Relaxed structures from a DFT study of F on O's site next to interstitial H in HfO2 (P21/c)

They can include metastable forms and reference structures, such as a clean host or a free molecule. Learned potentials proposed many of the starting structures, and made any amorphous part.

A periodic cell (FHHf48O95, charge +2), relaxed in r2SCAN:
145
Lattice="-4.2421 10.3633 -5.2226 4.2421 10.3633 5.2226 11.0983 -5.1817 -5.2226" pbc="T T T"
Hf 7.73 7.596 -8.977
O 6.23 6.426 -7.929
O 6.652 3.909 -7.72
O 6.689 9.098 -7.716
O 8.474 1.753 -6.997
O 3.371 6.9 -7.014
O 8.422 7.053 -6.882
Hf 5.067 2.784 -6.756
Hf 5.076 7.983 -6.755
Hf -0.004 8.004 -6.745
H 8.052 7.806 -6.382
Hf 7.302 0.218 -6.314
Hf 7.237 5.306 -6.275
Hf 2.18 5.387 -6.309
Hf 2.2 10.575 -6.314
Hf 7.311 10.587 -6.311
O 9.033 4.388 -6.075
O 9.023 -0.853 -6.046
O 3.913 4.305 -6.036
O 9.022 9.428 -5.995
O -1.189 9.515 -6.024
O 3.941 9.508 -6.046
O 10.847 -3.837 -5.333
O 5.734 1.333 -5.339
O 10.846 1.339 -5.331
O 0.62 6.522 -5.333
O 5.693 6.491 -5.322
O 10.853 6.548 -5.331
O 0.63 11.695 -5.328
O 5.757 11.686 -5.335
O 10.844 11.688 -5.333
O 6.228 3.845 -5.114
O 1.126 9.032 -5.114
O 6.253 8.981 -5.114
O 8.031 0.847 -4.406
O 2.91 6.022 -4.396
O 8.024 6.078 -4.41
O 2.942 11.211 -4.407
O 8.057 11.182 -4.389
O -2.198 11.223 -4.339
Hf 9.845 10.242 -4.187
Hf 9.759 -0.204 -4.139
Hf 4.605 4.928 -4.128
Hf 9.756 4.983 -4.136
Hf 4.661 10.138 -4.137
Hf -0.448 10.155 -4.132
Hf 9.774 15.324 -4.133
Hf 6.87 2.367 -3.686
Hf 11.981 2.377 -3.702
Hf 6.734 7.48 -3.691
Hf 1.757 7.561 -3.701
Hf 11.991 7.554 -3.694
Hf 1.784 12.732 -3.718
Hf 6.868 12.73 -3.699
Hf 12.015 12.758 -3.689
F 8.547 8.631 -3.467
O 8.619 -1.747 -3.43
O 3.474 3.42 -3.42
O 8.596 3.458 -3.443
O -1.615 8.634 -3.422
O 3.5 8.617 -3.432
O -1.613 13.814 -3.399
O 3.499 13.798 -3.435
O 8.601 13.795 -3.441
O 5.299 1.245 -2.72
O 10.414 1.253 -2.721
O 0.18 6.45 -2.718
O 5.264 6.409 -2.716
O 10.381 6.454 -2.722
O 0.174 11.642 -2.714
O 5.298 11.599 -2.721
O 10.431 11.63 -2.729
O 5.304 16.792 -2.717
O 5.811 -1.259 -2.504
O 0.673 3.93 -2.502
O 5.788 3.917 -2.502
O 10.907 3.933 -2.504
O 0.686 9.124 -2.502
O 5.804 9.081 -2.504
O 10.801 9.109 -2.539
O 0.732 14.319 -2.515
O 5.8 14.272 -2.5
O 2.483 1.728 -1.776
O 7.614 1.733 -1.797
O 12.734 1.713 -1.79
O 2.486 6.923 -1.791
O 7.609 6.923 -1.83
O 12.696 6.929 -1.793
O 2.481 12.106 -1.791
O 7.603 12.079 -1.804
O 2.509 17.306 -1.8
Hf -0.902 2.811 -1.534
Hf 4.218 2.798 -1.515
Hf 9.339 2.809 -1.528
Hf 9.359 7.939 -1.454
Hf -0.887 7.997 -1.52
Hf 4.202 7.993 -1.507
Hf -0.728 13.222 -1.53
Hf 4.226 13.158 -1.519
Hf 1.322 0.211 -1.076
Hf 1.323 5.407 -1.094
Hf 6.443 5.385 -1.079
Hf 11.562 5.382 -1.085
Hf 1.328 10.578 -1.08
Hf 6.435 10.563 -1.086
Hf 1.383 15.794 -1.1
O 8.177 9.489 -0.854
O 3.045 4.321 -0.814
O 8.171 4.326 -0.819
O 13.288 4.329 -0.823
O 3.045 9.509 -0.812
O 3.075 14.7 -0.827
O 4.869 6.517 -0.114
O 9.983 6.511 -0.097
O 4.859 11.69 -0.108
O 5.363 3.845 0.106
O 10.474 3.84 0.11
O 0.237 3.852 0.102
O 0.222 9.038 0.111
O 5.355 9.028 0.11
O 10.48 9.012 0.107
O 0.286 14.234 0.091
O 5.359 14.2 0.115
O 0.247 19.384 0.114
O 2.057 6.044 0.813
O 7.182 6.043 0.811
O 12.291 6.03 0.821
O 2.049 11.217 0.828
O 7.172 11.211 0.809
O 2.063 16.414 0.815
Hf 3.784 4.978 1.075
Hf 8.901 4.953 1.097
Hf 8.901 10.149 1.081
Hf 3.786 10.151 1.095
Hf 3.797 15.333 1.092
Hf 11.123 7.547 1.536
Hf 6.01 7.564 1.515
Hf 5.988 12.721 1.528
O 2.611 8.63 1.797
O 7.742 8.635 1.787
O 2.599 13.826 1.794
O 4.44 6.447 2.501
O 4.415 11.621 2.506
O 4.928 9.119 2.723
Hf 3.356 7.996 3.682

A periodic cell (FHHf48O95), relaxed in r2SCAN:
145
Lattice="-4.2421 10.3633 -5.2226 4.2421 10.3633 5.2226 11.0983 -5.1817 -5.2226" pbc="T T T"
Hf 7.732 7.592 -9.002
O 6.293 6.469 -7.912
O 6.647 3.956 -7.69
O 6.715 9.093 -7.727
F 8.786 6.623 -7.228
O 8.471 1.743 -6.997
O 3.388 6.897 -7.016
Hf 5.088 2.819 -6.737
Hf -0.012 7.995 -6.749
Hf 5.139 7.973 -6.715
Hf 7.3 0.211 -6.307
Hf 2.2 5.399 -6.303
Hf 2.2 10.568 -6.315
Hf 7.312 10.57 -6.306
Hf 7.269 5.438 -6.168
O 9.035 -0.857 -6.037
O 3.884 4.283 -6.009
O 9.02 4.341 -6
O -1.201 9.493 -6.032
O 3.912 9.489 -6.045
O 9.044 9.458 -6.047
H 7.455 7.383 -5.756
O 10.844 -3.836 -5.338
O 5.741 1.342 -5.332
O 10.844 1.334 -5.328
O 5.53 6.442 -5.286
O 0.61 6.524 -5.338
O 10.828 6.531 -5.331
O 0.621 11.693 -5.341
O 5.745 11.709 -5.327
O 10.849 11.704 -5.33
O 6.216 3.851 -5.099
O 1.106 9.033 -5.106
O 6.169 9.09 -5.1
O -2.169 11.265 -4.459
O 8.027 0.827 -4.388
O 2.872 6.006 -4.37
O 2.926 11.225 -4.414
O 8.057 11.213 -4.411
O 7.951 5.828 -4.212
Hf 9.76 -0.215 -4.127
Hf 9.772 4.93 -4.096
Hf 4.624 4.961 -4.095
Hf 4.644 10.146 -4.122
Hf 9.778 10.144 -4.134
Hf -0.462 10.16 -4.139
Hf 9.791 15.332 -4.109
Hf 6.899 7.543 -3.798
Hf 6.873 2.37 -3.691
Hf 11.985 2.365 -3.693
Hf 11.981 7.548 -3.692
Hf 1.747 7.56 -3.693
Hf 1.78 12.735 -3.718
Hf 6.877 12.736 -3.697
Hf 11.979 12.755 -3.674
O 8.626 8.594 -3.468
O 8.635 -1.75 -3.41
O 3.465 3.426 -3.407
O 8.651 3.355 -3.436
O 3.472 8.63 -3.425
O -1.648 8.668 -3.4
O -1.635 13.81 -3.382
O 3.494 13.818 -3.431
O 8.602 13.822 -3.424
O 5.299 1.246 -2.726
O 10.422 1.232 -2.708
O 5.294 6.436 -2.708
O 10.417 6.423 -2.715
O 0.172 6.45 -2.716
O 0.22 11.636 -2.733
O 5.297 11.626 -2.723
O 10.414 11.618 -2.72
O 5.307 16.804 -2.723
O 5.8 -1.262 -2.502
O 0.674 3.934 -2.503
O 5.79 3.914 -2.49
O 10.919 3.914 -2.483
O 0.668 9.118 -2.493
O 5.797 9.108 -2.514
O 10.907 9.107 -2.506
O 0.701 14.304 -2.489
O 5.798 14.292 -2.498
O 2.49 1.714 -1.81
O 7.599 1.735 -1.78
O 12.733 1.717 -1.793
O 2.494 6.916 -1.789
O 7.598 6.943 -1.791
O 12.724 6.909 -1.8
O 2.497 12.105 -1.79
O 7.614 12.084 -1.81
O 2.504 17.287 -1.806
Hf -0.902 2.814 -1.542
Hf 4.216 2.797 -1.52
Hf 9.335 2.794 -1.509
Hf -0.909 8.012 -1.506
Hf 4.242 7.982 -1.538
Hf 9.323 7.977 -1.529
Hf -0.775 13.224 -1.518
Hf 4.226 13.176 -1.521
Hf 1.323 0.213 -1.1
Hf 1.321 5.415 -1.097
Hf 6.449 5.415 -1.106
Hf 11.559 5.393 -1.072
Hf 1.331 10.579 -1.088
Hf 6.439 10.575 -1.102
Hf 1.347 15.799 -1.077
O 3.031 4.303 -0.801
O 8.178 4.332 -0.832
O 13.288 4.32 -0.796
O 3.051 9.504 -0.822
O 8.178 9.516 -0.835
O 3.051 14.699 -0.815
O 4.86 6.51 -0.108
O 9.994 6.518 -0.106
O 4.861 11.691 -0.118
O 0.245 3.845 0.096
O 5.352 3.846 0.118
O 10.48 3.854 0.121
O 0.249 9.025 0.118
O 5.36 9.022 0.104
O 10.477 9.025 0.113
O 0.274 14.22 0.106
O 5.343 14.202 0.112
O 0.249 19.4 0.127
O 2.058 6.037 0.814
O 7.178 6.043 0.808
O 12.314 6.05 0.824
O 2.052 11.219 0.815
O 7.172 11.218 0.803
O 2.065 16.434 0.821
Hf 3.784 4.968 1.081
Hf 8.907 4.972 1.087
Hf 3.783 10.14 1.079
Hf 8.901 10.146 1.079
Hf 3.79 15.336 1.089
Hf 6.003 7.555 1.514
Hf 11.133 7.557 1.536
Hf 5.995 12.726 1.516
O 2.608 8.631 1.8
O 7.728 8.637 1.789
O 2.604 13.821 1.791
O 4.433 6.436 2.5
O 4.417 11.616 2.493
O 4.92 9.102 2.719
Hf 3.348 7.991 3.703

A periodic cell (FHHf48O95, charge -2), relaxed in r2SCAN:
145
Lattice="-4.2421 10.3633 -5.2226 4.2421 10.3633 5.2226 11.0983 -5.1817 -5.2226" pbc="T T T"
Hf 7.747 7.548 -8.918
O 6.165 6.436 -7.955
O 6.664 3.938 -7.727
O 6.673 9.078 -7.711
O 8.482 1.732 -7.024
O 3.374 6.89 -7.031
O 8.489 6.896 -7.022
Hf 5.096 2.821 -6.756
Hf -0.023 7.984 -6.748
Hf 5.093 7.978 -6.747
Hf 7.301 0.22 -6.318
Hf 2.186 5.4 -6.302
Hf 7.314 5.398 -6.306
Hf 2.19 10.57 -6.317
Hf 7.306 10.569 -6.31
O 9.026 -0.866 -6.02
O 3.916 4.329 -6.038
O 9.038 4.306 -6.019
O -1.188 9.501 -6.035
O 3.915 9.485 -6.032
O 9.019 9.487 -6.024
O 10.884 -3.839 -5.331
O 5.743 1.349 -5.337
O 10.846 1.339 -5.328
O 0.623 6.529 -5.324
O 5.733 6.51 -5.339
O 10.816 6.53 -5.295
O 0.626 11.692 -5.334
O 5.734 11.692 -5.342
O 10.842 11.707 -5.328
O 6.228 3.848 -5.114
O 1.118 9.027 -5.105
O 6.229 9.019 -5.105
O 8.043 0.85 -4.405
O 2.928 6.043 -4.404
O 8.039 6.038 -4.413
O -2.161 11.229 -4.41
O 2.939 11.233 -4.423
O 8.03 11.207 -4.388
Hf 9.736 15.35 -4.183
Hf 9.762 -0.232 -4.13
Hf 9.806 4.95 -4.121
Hf 4.66 4.962 -4.137
Hf -0.449 10.147 -4.125
Hf 4.66 10.149 -4.137
Hf 9.784 10.137 -4.123
Hf 6.878 2.365 -3.703
Hf 11.976 2.363 -3.684
Hf 6.88 7.548 -3.685
Hf 1.758 7.558 -3.69
Hf 1.763 12.735 -3.695
Hf 6.868 12.75 -3.714
Hf 11.974 12.75 -3.699
Hf 11.95 7.524 -3.585
O 8.594 -1.733 -3.413
O 3.498 3.444 -3.432
O 8.601 3.409 -3.434
O 8.659 8.542 -3.448
O -1.632 8.647 -3.417
O 3.483 8.636 -3.429
O -1.63 13.814 -3.411
O 3.465 13.823 -3.38
O 8.584 13.841 -3.438
H 11.425 5.715 -3.212
O 5.293 1.247 -2.727
O 10.413 1.199 -2.715
O 0.185 6.441 -2.713
O 5.268 6.43 -2.738
O 0.19 11.62 -2.705
O 5.303 11.632 -2.74
O 10.389 11.667 -2.731
O 5.292 16.794 -2.692
O 5.792 -1.264 -2.499
O 10.921 3.756 -2.46
O 0.733 3.934 -2.505
O 5.797 3.926 -2.496
O 0.683 9.109 -2.496
O 5.789 9.132 -2.518
O 10.95 9.21 -2.537
O 0.682 14.282 -2.49
O 5.788 14.291 -2.494
F 9.393 5.687 -2.217
O 2.513 1.727 -1.796
O 7.607 1.686 -1.818
O 12.748 1.69 -1.799
O 2.502 6.913 -1.794
O 12.868 6.859 -1.808
O 2.516 12.072 -1.831
O 7.596 12.139 -1.799
O 2.494 17.277 -1.793
O 7.455 7.045 -1.706
Hf -0.875 2.828 -1.536
Hf 4.229 2.807 -1.523
Hf 9.309 2.809 -1.51
Hf 9.374 7.911 -1.533
Hf -0.886 7.992 -1.517
Hf 4.24 7.989 -1.529
Hf -0.885 13.175 -1.496
Hf 4.22 13.167 -1.513
Hf 11.478 5.46 -1.212
Hf 1.329 0.22 -1.093
Hf 1.33 5.402 -1.081
Hf 6.431 5.407 -1.068
Hf 1.341 10.602 -1.055
Hf 6.478 10.577 -1.102
Hf 1.313 15.757 -1.073
O 8.234 9.589 -0.867
O 3.049 4.316 -0.817
O 13.269 4.334 -0.848
O 3.057 9.489 -0.831
O 3.042 14.678 -0.797
O 8.041 4.202 -0.713
O 4.846 6.512 -0.106
O 4.904 11.699 -0.127
O 9.929 6.519 -0.03
O 5.331 3.839 0.124
O 0.255 3.855 0.122
O 10.43 3.854 0.11
O 0.275 9.024 0.112
O 5.375 9.024 0.098
O 10.487 9.014 0.107
O 0.233 14.222 0.104
O 5.357 14.213 0.115
O 0.242 19.4 0.108
O 12.284 6.079 0.747
O 2.177 11.302 0.719
O 2.063 6.028 0.816
O 7.151 6.027 0.839
O 7.185 11.214 0.818
O 2.064 16.431 0.81
Hf 3.781 4.959 1.099
Hf 8.892 4.953 1.101
Hf 8.907 10.138 1.063
Hf 3.788 10.162 1.066
Hf 3.775 15.322 1.101
Hf 11.107 7.54 1.513
Hf 5.995 7.555 1.523
Hf 6.011 12.735 1.516
O 2.613 8.636 1.786
O 7.733 8.623 1.778
O 2.625 13.862 1.839
O 4.432 6.429 2.504
O 4.469 11.618 2.486
O 4.93 9.105 2.724
Hf 3.334 8.011 3.695
